Relaxed structures: Pd(111) on MgWO4(010) (wolframite structure)

The metal film is strained to fit the substrate, and the learned potential PET-MAD placed it. DFT then relaxed the substrate's upper half and the film's two nearest planes, with the rest of the film rigid.

The substrate's slab alone (12 Mg, 48 O and 12 W atoms), relaxed in r2SCAN+rVV10:
72
Lattice="-4.9106 0 0 0.1146 -14.0048 0 0 0 29.8701" pbc="T T F"
O -1.988 -12.786 5.506
O -0.251 -10.532 5.5
O -2.027 -8.118 5.506
O -0.289 -5.864 5.5
O -2.065 -3.45 5.506
O -0.328 -1.196 5.5
Mg -3.555 -13.993 6.029
Mg -3.593 -9.325 6.029
Mg -3.631 -4.656 6.029
W -1.121 -11.654 6.571
W -1.159 -6.986 6.571
W -1.197 -2.318 6.571
O -4.522 -12.694 7.076
O -2.636 -10.632 7.076
O -4.56 -8.025 7.076
O -2.674 -5.964 7.076
O -4.599 -3.357 7.076
O -2.712 -1.295 7.076
O -2.054 -12.688 8.265
O -0.205 -10.649 8.261
O -2.093 -8.019 8.265
O -0.244 -5.981 8.261
O -2.131 -3.351 8.265
O -0.282 -1.312 8.261
W -3.584 -11.673 8.715
W -3.622 -7.005 8.715
W -3.661 -2.337 8.715
Mg -1.151 -9.337 9.537
Mg -1.189 -4.668 9.537
Mg -1.228 0 9.537
O -4.32 -12.871 9.819
O -2.855 -10.47 9.819
O -4.358 -8.203 9.819
O -2.893 -5.802 9.819
O -4.396 -3.535 9.819
O -2.931 -1.134 9.819
O -1.865 -12.871 11.195
O -0.4 -10.47 11.195
O -1.903 -8.203 11.195
O -0.438 -5.802 11.195
O -1.941 -3.535 11.195
O -0.476 -1.133 11.195
Mg -3.607 -9.337 11.476
Mg -3.645 -4.668 11.476
Mg -3.683 0 11.476
W -1.133 -11.669 12.298
W -1.171 -7.001 12.298
W -1.209 -2.333 12.298
O -4.512 -12.692 12.75
O -2.663 -10.652 12.748
O -4.55 -8.023 12.75
O -2.701 -5.984 12.748
O -4.589 -3.355 12.75
O -2.739 -1.316 12.748
O -2.079 -12.705 13.937
O -0.191 -10.645 13.936
O -2.118 -8.037 13.937
O -0.229 -5.976 13.936
O -2.156 -3.369 13.937
O -0.267 -1.308 13.936
W -3.592 -11.679 14.442
W -3.63 -7.011 14.442
W -3.668 -2.343 14.442
Mg -1.157 -9.343 14.98
Mg -1.195 -4.675 14.98
Mg -1.233 -0.006 14.98
O -4.461 -12.803 15.508
O -2.724 -10.55 15.505
O -4.499 -8.135 15.508
O -2.762 -5.882 15.505
O -4.538 -3.467 15.508
O -2.8 -1.213 15.505

The strained film alone (40 Pd atoms), relaxed in r2SCAN+rVV10:
40
Lattice="-4.9106 0 0 0.1146 -14.0048 0 0 0 29.8701" pbc="T T F"
Pd -4.27 -12.869 17.922
Pd -1.826 -11.468 17.922
Pd -4.293 -10.068 17.922
Pd -1.849 -8.667 17.922
Pd -4.316 -7.267 17.922
Pd -1.872 -5.867 17.922
Pd -4.339 -4.466 17.922
Pd -1.895 -3.065 17.922
Pd -4.362 -1.665 17.922
Pd -1.918 -0.265 17.922
Pd -0.951 -12.851 20.12
Pd -3.418 -11.45 20.12
Pd -0.974 -10.05 20.12
Pd -3.441 -8.649 20.12
Pd -0.997 -7.249 20.12
Pd -3.463 -5.848 20.12
Pd -1.02 -4.448 20.12
Pd -3.486 -3.047 20.12
Pd -1.042 -1.647 20.12
Pd -3.509 -0.246 20.12
Pd -2.551 -12.836 22.285
Pd -0.108 -11.435 22.285
Pd -2.574 -10.035 22.285
Pd -0.131 -8.634 22.285
Pd -2.597 -7.234 22.285
Pd -0.154 -5.833 22.285
Pd -2.62 -4.433 22.285
Pd -0.176 -3.032 22.285
Pd -2.643 -1.632 22.285
Pd -0.199 -0.232 22.285
Pd -4.188 -12.836 24.532
Pd -1.744 -11.435 24.532
Pd -4.211 -10.035 24.532
Pd -1.767 -8.634 24.532
Pd -4.234 -7.234 24.532
Pd -1.79 -5.833 24.532
Pd -4.257 -4.433 24.532
Pd -1.813 -3.032 24.532
Pd -4.28 -1.632 24.532
Pd -1.836 -0.231 24.532
